Relaxed structures: P4/nmm LaCuOSe(101) on C2/c Y2SiO5(11-1)

2 cells of LaCuOSe(101) on 1 of Y2SiO5(11-1), with [010] along [1-10]; the film is strained by −0.7% and −2.0% in the plane and +1.1% along its normal. The learned potential PET-MAD placed the film on the substrate, for up to three pairs of terminations. DFT then relaxed up to 6 Å on each side of the interface, with the rest of the substrate held and the rest of the film rigid, and the same atoms of each slab alone.

The interface (20 Cu, 20 La, 100 O, 20 Se, 16 Si and 32 Y atoms), relaxed in r2SCAN+rVV10:
208
Lattice="7.9476 0 0 -0.1044 9.5448 0 0 0 53.76" pbc="T T F"
O 3.548 8.671 6.654
O 0.922 3.661 6.827
Y 4.084 6.621 6.974
O 2.619 1.518 7.43
O 5.452 4.922 7.447
Y 1.409 8.827 7.518
Si 1.235 2.329 7.675
O 0.156 1.09 7.753
O 2.191 6.558 7.857
Y 4.394 0.55 8.231
Y 0.463 5.214 8.288
O 7.532 7.509 8.288
O 5.329 2.5 8.797
O 4.872 7.447 8.803
Si 5.303 4.134 8.851
O 1.173 2.959 9.219
Si 6.354 7.928 9.339
O 2.545 8.983 9.352
O 6.093 9.52 9.563
O 6.704 4.426 9.707
O 3.997 4.655 9.694
Y 7.222 1.972 10.114
Y 3.17 6.748 10.211
O 1.357 5.557 10.372
Si 2.288 0.057 10.836
O 6.557 7.28 10.816
O 0.717 0.311 11.003
O 3.171 1.407 11.003
Y 2.388 3.555 10.954
Y 7.481 5.396 11.622
O 2.825 8.429 11.763
O 0.404 3.325 11.887
O 6.283 1.477 12.122
O 3.729 5.921 12.285
Y 7.011 8.903 12.365
Y 4.277 1.236 12.999
O 3.505 3.375 12.969
O 5.938 4.474 12.973
O 0.182 7.056 13.08
Si 4.364 4.738 13.212
O 5.174 8.804 13.576
Y 7.342 2.803 13.768
Y 3.345 7.6 13.824
O 2.602 0.195 14.13
O 7.853 0.328 14.292
O 0.321 4.816 14.48
Si 0.208 6.441 14.587
O 4.047 5.287 14.729
O 5.449 1.877 14.847
Si 1.341 0.723 14.988
O 1.228 2.347 15.095
O 1.644 6.836 15.283
O 6.895 6.968 15.445
Y 2.155 4.36 15.808
Y 6.048 9.109 15.752
O 4.218 7.904 15.999
Si 5.132 2.426 16.363
O 1.367 0.107 16.495
O 3.558 2.689 16.602
O 5.992 3.788 16.606
Y 5.219 5.928 16.576
Y 2.381 7.805 17.21
O 5.768 1.242 17.29
O 3.214 5.686 17.453
O 1.163 3.862 17.713
O 6.556 8.306 17.876
Y 1.995 1.744 17.956
Y 7.105 3.621 18.59
O 6.333 5.761 18.56
O 0.818 6.859 18.564
O 3.01 9.441 18.671
Si 7.192 7.123 18.803
O 0.159 1.645 19.167
Y 6.276 0.44 19.415
Y 2.222 5.189 19.359
O 5.43 2.58 19.721
O 2.732 2.713 19.883
O 3.148 7.202 20.071
Si 3.036 8.826 20.178
O 6.875 7.672 20.32
O 0.329 4.262 20.438
Si 4.168 3.108 20.579
O 4.056 4.732 20.686
O 4.472 9.221 20.874
O 1.775 9.353 21.036
Y 1.032 1.949 21.343
Y 4.982 6.745 21.399
O 7.15 0.744 21.59
Si 0.012 4.811 21.954
O 4.194 2.493 22.087
O 6.386 5.075 22.193
O 0.871 6.173 22.197
Y 0.099 8.313 22.167
Y 5.313 0.645 22.802
O 0.648 3.628 22.881
O 6.041 8.072 23.044
O 3.924 6.188 23.221
O 1.497 1.12 23.472
Y 4.812 4.141 23.497
O 3.636 9.227 24.094
Y 1.95 5.936 24.164
O 1.172 8.14 24.241
O 5.859 2.28 24.361
Si 2.079 9.499 24.387
O 2.985 3.932 24.812
Y 5.09 7.594 24.985
Y 1.123 2.778 25.067
O 5.583 5.186 25.306
O 0.322 4.9 25.532
O 6.282 0.002 25.595
Si 6.024 1.595 25.837
O 3.196 6.604 25.779
O 1.907 0.563 25.899
Si 6.904 5.375 26.276
O 7.449 2.04 26.515
O 6.856 6.99 26.549
O 4.776 2.058 26.795
Y 3.961 4.224 26.803
Y 0.064 8.918 26.92
O 4.014 8.651 27.122
Si 3.145 7.31 27.24
O 2.122 3.136 27.51
O 6.484 4.491 27.59
O 1.628 7.516 27.733
Y 3.071 0.944 27.837
O 3.858 6.104 28.081
O 0.978 0.694 28.487
Y 0.153 2.793 28.572
La 1.984 5.795 29.73
La 5.824 5.765 29.652
O 0.038 4.538 29.928
O 3.93 4.628 30.187
Cu 1.578 9.472 30.343
Se 3.704 8.299 30.605
Se 7.71 8.017 30.702
Cu 5.801 9.378 30.652
Se 5.97 2.134 31.076
Se 1.959 2.128 31.308
Cu 3.957 0.838 32.03
Cu 7.887 0.861 32.028
O 1.906 5.502 31.995
O 5.922 5.454 31.953
La 3.923 4.295 32.467
La 7.899 4.324 32.468
La 5.88 7.417 33.308
La 1.902 7.462 33.301
Cu 5.964 1.565 33.641
Cu 1.972 1.556 33.752
O 3.894 6.308 33.807
O 7.871 6.288 33.829
Se 7.931 0.232 34.425
Se 3.995 0.252 34.419
Se 1.935 3.703 35.037
Se 5.909 3.703 35.037
Cu 3.93 2.368 35.677
Cu 7.904 2.368 35.677
O 1.902 7.157 35.652
O 5.876 7.157 35.652
La 3.894 6.026 36.184
La 7.868 6.026 36.184
La 1.89 9.098 36.99
La 5.864 9.098 36.99
Cu 1.958 3.218 37.502
Cu 5.932 3.218 37.502
O 3.881 7.971 37.521
O 7.854 7.971 37.521
Se 3.95 1.883 38.141
Se 7.924 1.883 38.141
Se 1.917 5.382 38.747
Se 5.891 5.382 38.747
Cu 3.912 4.048 39.387
Cu 7.886 4.048 39.387
O 1.884 8.837 39.362
O 5.858 8.837 39.362
La 3.875 7.706 39.895
La 7.849 7.706 39.895
La 1.976 1.232 40.701
La 5.95 1.232 40.701
O 3.967 0.105 41.232
O 7.94 0.105 41.232
Cu 1.94 4.898 41.213
Cu 5.914 4.898 41.213
Se 3.931 3.562 41.852
Se 7.905 3.562 41.852
Se 1.891 7.05 42.438
Se 5.865 7.05 42.438
O 1.969 0.97 43.079
O 5.943 0.97 43.079
Cu 3.885 5.69 43.165
Cu 7.859 5.69 43.165
La 3.852 9.364 43.551
La 7.826 9.364 43.551
La 1.955 2.964 44.434
La 5.929 2.964 44.434
Cu 1.913 6.389 44.818
Cu 5.886 6.389 44.818
O 3.949 1.772 44.921
O 7.922 1.772 44.921
Se 3.909 5.121 45.596
Se 7.883 5.121 45.596
Cu 3.877 7.404 46.177
Cu 7.851 7.404 46.177
Se 1.888 8.661 46.363
Se 5.862 8.661 46.363
O 1.96 2.464 46.847
O 5.933 2.464 46.847
La 3.948 1.471 47.112
La 7.921 1.471 47.112

The strained slab of P4/nmm LaCuOSe(101) alone (20 Cu, 20 La, 20 O and 20 Se atoms), relaxed in r2SCAN+rVV10:
80
Lattice="7.9476 0 0 -0.1044 9.5448 0 0 0 30.72" pbc="T T F"
La 1.916 5.84 6.66
La 5.89 5.839 6.66
O 3.903 4.838 6.902
O 7.877 4.838 6.901
Se 3.879 8.186 7.469
Se 7.853 8.185 7.466
Cu 1.89 9.435 7.643
Cu 5.867 9.435 7.643
Se 1.951 2.16 8.218
Se 5.924 2.16 8.218
O 1.916 5.515 8.852
O 5.89 5.515 8.852
Cu 3.954 0.893 9.001
Cu 7.928 0.898 9.004
La 3.908 4.329 9.346
La 7.882 4.33 9.347
La 1.905 7.475 10.239
La 5.878 7.475 10.239
Cu 1.985 1.587 10.64
Cu 5.958 1.587 10.641
O 3.893 6.312 10.713
O 7.867 6.313 10.713
Se -0.002 0.226 11.385
Se 3.972 0.227 11.385
Se 1.929 3.722 11.954
Se 5.903 3.722 11.954
Cu 3.924 2.387 12.594
Cu 7.898 2.387 12.594
O 1.896 7.176 12.569
O 5.87 7.176 12.569
La 3.887 6.045 13.101
La 7.861 6.045 13.101
La 1.883 9.116 13.907
La 5.857 9.116 13.907
Cu 1.952 3.237 14.42
Cu 5.926 3.237 14.42
O 3.874 7.989 14.438
O 7.848 7.989 14.438
Se 3.944 1.901 15.058
Se 7.917 1.901 15.058
Se 1.911 5.401 15.665
Se 5.885 5.401 15.665
Cu 3.906 4.067 16.305
Cu 7.879 4.067 16.305
O 1.878 8.855 16.279
O 5.852 8.855 16.279
La 3.869 7.724 16.812
La 7.843 7.724 16.812
La 1.97 1.251 17.618
La 5.943 1.251 17.618
O 3.96 0.124 18.149
O 7.934 0.124 18.149
Cu 1.934 4.917 18.13
Cu 5.908 4.917 18.13
Se 3.925 3.581 18.769
Se 7.899 3.581 18.769
Se 1.885 7.069 19.356
Se 5.859 7.069 19.356
O 1.963 0.989 19.996
O 5.936 0.989 19.996
Cu 3.879 5.709 20.082
Cu 7.853 5.709 20.082
La 3.846 9.383 20.468
La 7.82 9.383 20.468
La 1.948 2.983 21.352
La 5.922 2.983 21.352
Cu 1.906 6.408 21.735
Cu 5.88 6.408 21.735
O 3.942 1.79 21.838
O 7.916 1.79 21.838
Se 3.902 5.14 22.514
Se 7.876 5.14 22.514
Cu 3.87 7.423 23.095
Cu 7.844 7.423 23.095
Se 1.881 8.679 23.28
Se 5.855 8.679 23.28
O 1.953 2.483 23.764
O 5.927 2.483 23.764
La 3.941 1.49 24.029
La 7.915 1.49 24.029

The interface (20 Cu, 20 La, 100 O, 20 Se, 16 Si and 32 Y atoms), relaxed in r2SCAN+rVV10:
208
Lattice="7.9476 0 0 -0.1044 9.5448 0 0 0 56" pbc="T T F"
O 3.548 8.671 7.449
O 0.922 3.661 7.621
Y 4.084 6.621 7.769
O 2.619 1.518 8.225
O 5.452 4.922 8.242
Y 1.409 8.827 8.313
O 0.156 1.09 8.548
Si 1.235 2.329 8.47
O 2.191 6.558 8.652
Y 4.394 0.55 9.026
Y 0.463 5.214 9.083
O 7.532 7.509 9.083
O 5.329 2.5 9.592
Si 5.303 4.134 9.646
O 4.872 7.447 9.598
O 1.173 2.959 10.014
Si 6.354 7.928 10.134
O 2.545 8.983 10.147
O 6.093 9.52 10.358
O 6.704 4.426 10.502
O 3.997 4.655 10.489
Y 7.222 1.972 10.909
Y 3.17 6.748 11.006
O 1.357 5.557 11.167
Si 2.288 0.057 11.631
O 6.557 7.28 11.611
Y 2.388 3.555 11.749
O 0.717 0.311 11.798
O 3.171 1.407 11.798
Y 7.481 5.396 12.417
O 2.825 8.429 12.558
O 0.404 3.325 12.682
O 6.283 1.477 12.917
O 3.729 5.921 13.08
Y 7.011 8.903 13.16
Y 4.277 1.236 13.794
O 3.505 3.375 13.764
O 5.938 4.474 13.768
O 0.182 7.056 13.875
Si 4.364 4.738 14.007
O 5.174 8.804 14.371
Y 7.342 2.803 14.563
Y 3.345 7.6 14.619
O 2.602 0.195 14.925
O 7.853 0.328 15.087
O 0.321 4.816 15.275
Si 0.208 6.441 15.382
O 4.047 5.287 15.524
O 5.449 1.877 15.642
Si 1.341 0.723 15.783
O 1.228 2.347 15.89
O 1.644 6.836 16.078
O 6.895 6.968 16.24
Y 6.048 9.109 16.547
Y 2.155 4.36 16.603
O 4.218 7.904 16.794
Si 5.132 2.426 17.158
O 1.367 0.107 17.291
O 3.558 2.689 17.397
O 5.992 3.788 17.401
Y 5.219 5.928 17.371
Y 2.381 7.805 18.006
O 5.768 1.242 18.085
O 3.214 5.686 18.248
O 1.163 3.862 18.508
O 6.556 8.306 18.671
Y 1.995 1.744 18.751
Y 7.105 3.621 19.385
O 6.333 5.761 19.355
O 0.818 6.859 19.359
O 3.01 9.441 19.466
Si 7.192 7.123 19.598
O 0.159 1.645 19.962
Y 6.276 0.44 20.21
Y 2.222 5.189 20.154
O 5.43 2.58 20.516
O 2.732 2.713 20.678
O 3.148 7.202 20.866
Si 3.036 8.826 20.973
O 6.875 7.672 21.115
O 0.329 4.262 21.233
Si 4.168 3.108 21.374
O 4.056 4.732 21.481
O 4.472 9.221 21.669
O 1.775 9.353 21.831
Y 1.032 1.949 22.138
Y 4.982 6.745 22.194
O 7.15 0.744 22.385
Si 0.012 4.811 22.749
O 4.194 2.493 22.882
O 6.386 5.075 22.988
O 0.871 6.173 22.992
Y 0.099 8.313 22.962
Y 5.313 0.645 23.596
O 0.648 3.628 23.676
O 6.041 8.072 23.839
O 3.974 6.242 24.113
O 1.548 1.122 24.198
Y 4.826 4.139 24.347
O 3.627 9.119 24.808
O 5.732 2.225 25.128
Y 1.986 6.05 25.067
O 1.107 8.195 25.066
Si 2.108 9.499 25.103
O 3 4.093 25.571
Y 1.209 2.832 25.752
Y 5.068 7.503 25.771
O 0.338 4.938 26.17
O 5.575 5.059 26.282
O 5.903 9.539 26.531
O 2.001 0.549 26.602
Si 5.936 1.623 26.626
O 3.201 6.718 26.948
O 7.461 2.013 27.074
Si 7.006 5.406 27.076
O 6.887 7.036 27.058
Y 0.063 8.915 27.428
O 4.789 2.194 27.632
Y 3.842 4.379 27.707
O 2.076 3.045 27.885
Y 3.031 1 28.475
O 6.97 4.643 28.495
Si 2.885 7.174 28.571
O 1.31 7.554 28.657
O 3.783 8.532 28.881
Y 0.228 2.866 28.989
O 0.853 0.629 29.092
O 3.351 5.801 29.325
Se 6.455 1.745 30.909
Se 2.576 2.397 30.955
O 6.526 7.626 31.016
La 0.577 8.714 31.113
O 2.585 7.781 31.289
La 4.601 8.711 31.465
Cu 4.644 2.672 31.934
Cu 0.475 2.401 32.008
La 2.589 5.829 32.487
La 6.564 5.827 32.546
O 0.574 6.882 32.917
O 4.59 6.925 32.98
Cu 2.6 2.213 33.525
Cu 6.513 2.208 33.604
Se 0.589 3.638 33.973
Se 4.576 3.661 34.014
Se 2.548 9.539 34.341
Se 6.514 9.509 34.353
O 2.579 6.168 34.879
O 6.554 6.18 34.9
Cu 0.648 1.3 35.082
Cu 4.612 1.277 35.118
La 0.597 7.289 35.399
La 4.556 7.295 35.45
La 2.586 4.261 36.343
La 6.56 4.261 36.343
Cu 2.622 0.595 36.855
Cu 6.596 0.595 36.855
O 0.595 5.388 36.874
O 4.569 5.388 36.874
Se 0.63 1.931 37.494
Se 4.604 1.931 37.494
Se 2.559 7.976 38.1
Se 6.533 7.976 38.1
O 2.592 4.522 38.715
O 6.565 4.522 38.715
Cu 0.564 9.31 38.74
Cu 4.538 9.31 38.74
La 0.601 5.653 39.248
La 4.574 5.653 39.248
La 2.604 2.581 40.054
La 6.578 2.581 40.054
O 0.614 3.708 40.585
O 4.588 3.708 40.585
Cu 2.536 8.46 40.566
Cu 6.51 8.46 40.566
Se 0.649 0.251 41.205
Se 4.623 0.251 41.205
Se 2.577 6.296 41.811
Se 6.551 6.296 41.811
O 2.61 2.842 42.426
O 6.584 2.842 42.426
Cu 0.582 7.631 42.451
Cu 4.556 7.631 42.451
La 0.619 3.973 42.959
La 4.593 3.973 42.959
La 2.621 0.884 43.747
La 6.595 0.884 43.747
O 0.631 1.999 44.306
O 4.605 1.999 44.306
Cu 2.542 6.79 44.273
Cu 6.516 6.79 44.273
Se 0.553 8.159 44.909
Se 4.527 8.159 44.909
Se 2.598 4.58 45.429
Se 6.572 4.58 45.429
Cu 0.595 6.023 46.09
Cu 4.569 6.023 46.09
O 2.624 1.197 46.16
O 6.598 1.197 46.16
La 0.636 2.282 46.632
La 4.61 2.282 46.632
La 2.527 8.811 47.532
La 6.501 8.811 47.532
Cu 2.577 5.555 47.63
Cu 6.551 5.555 47.63
O 0.641 0.368 47.969
O 4.615 0.368 47.969
Se 0.59 6.349 48.596
Se 4.564 6.349 48.596

The strained slab of P4/nmm LaCuOSe(101) alone (20 Cu, 20 La, 20 O and 20 Se atoms), relaxed in r2SCAN+rVV10:
80
Lattice="7.9476 0 0 -0.1044 9.5448 0 0 0 32" pbc="T T F"
Se 2.622 1.9 7.076
Se 6.596 1.9 7.076
O 2.568 7.851 7.64
O 6.542 7.851 7.64
Cu 0.634 2.644 8.071
Cu 4.608 2.644 8.071
La 0.581 8.965 8.065
La 4.554 8.965 8.065
La 2.574 5.957 9.009
La 6.548 5.957 9.009
O 0.585 7.048 9.469
O 4.559 7.048 9.469
Cu 2.612 2.185 9.569
Cu 6.586 2.185 9.569
Se 0.606 3.681 10.23
Se 4.58 3.681 10.23
Se 2.657 0.074 10.753
Se 6.631 0.074 10.753
O 2.577 6.249 11.337
O 6.551 6.249 11.337
Cu 0.669 1.452 11.37
Cu 4.643 1.452 11.37
La 0.588 7.367 11.891
La 4.561 7.367 11.891
La 2.589 4.268 12.691
La 6.563 4.268 12.691
Cu 2.624 0.603 13.204
Cu 6.598 0.603 13.204
O 0.598 5.395 13.222
O 4.572 5.395 13.222
Se 0.633 1.938 13.842
Se 4.607 1.938 13.842
Se 2.562 7.983 14.449
Se 6.535 7.983 14.449
O 2.594 4.529 15.063
O 6.568 4.529 15.063
Cu 0.567 9.318 15.088
Cu 4.54 9.318 15.088
La 0.603 5.66 15.596
La 4.577 5.66 15.596
La 2.607 2.589 16.402
La 6.581 2.589 16.402
O 0.616 3.716 16.933
O 4.59 3.716 16.933
Cu 2.538 8.468 16.914
Cu 6.512 8.468 16.914
Se 0.651 0.259 17.553
Se 4.625 0.259 17.553
Se 2.58 6.304 18.159
Se 6.554 6.304 18.159
O 2.613 2.85 18.774
O 6.587 2.85 18.774
Cu 0.585 7.638 18.799
Cu 4.559 7.638 18.799
La 0.622 3.981 19.307
La 4.595 3.981 19.307
La 2.624 0.891 20.096
La 6.598 0.891 20.096
Cu 2.545 6.797 20.621
Cu 6.519 6.797 20.621
O 0.634 2.006 20.654
O 4.608 2.006 20.654
Se 0.556 8.167 21.257
Se 4.53 8.167 21.257
Se 2.601 4.587 21.777
Se 6.574 4.587 21.777
Cu 0.598 6.03 22.439
Cu 4.572 6.03 22.439
O 2.627 1.204 22.508
O 6.6 1.204 22.508
La 0.639 2.29 22.98
La 4.612 2.29 22.98
La 2.53 8.818 23.88
La 6.504 8.818 23.88
Cu 2.58 5.562 23.978
Cu 6.553 5.562 23.978
O 0.644 0.376 24.318
O 4.618 0.376 24.318
Se 0.593 6.356 24.944
Se 4.567 6.356 24.944
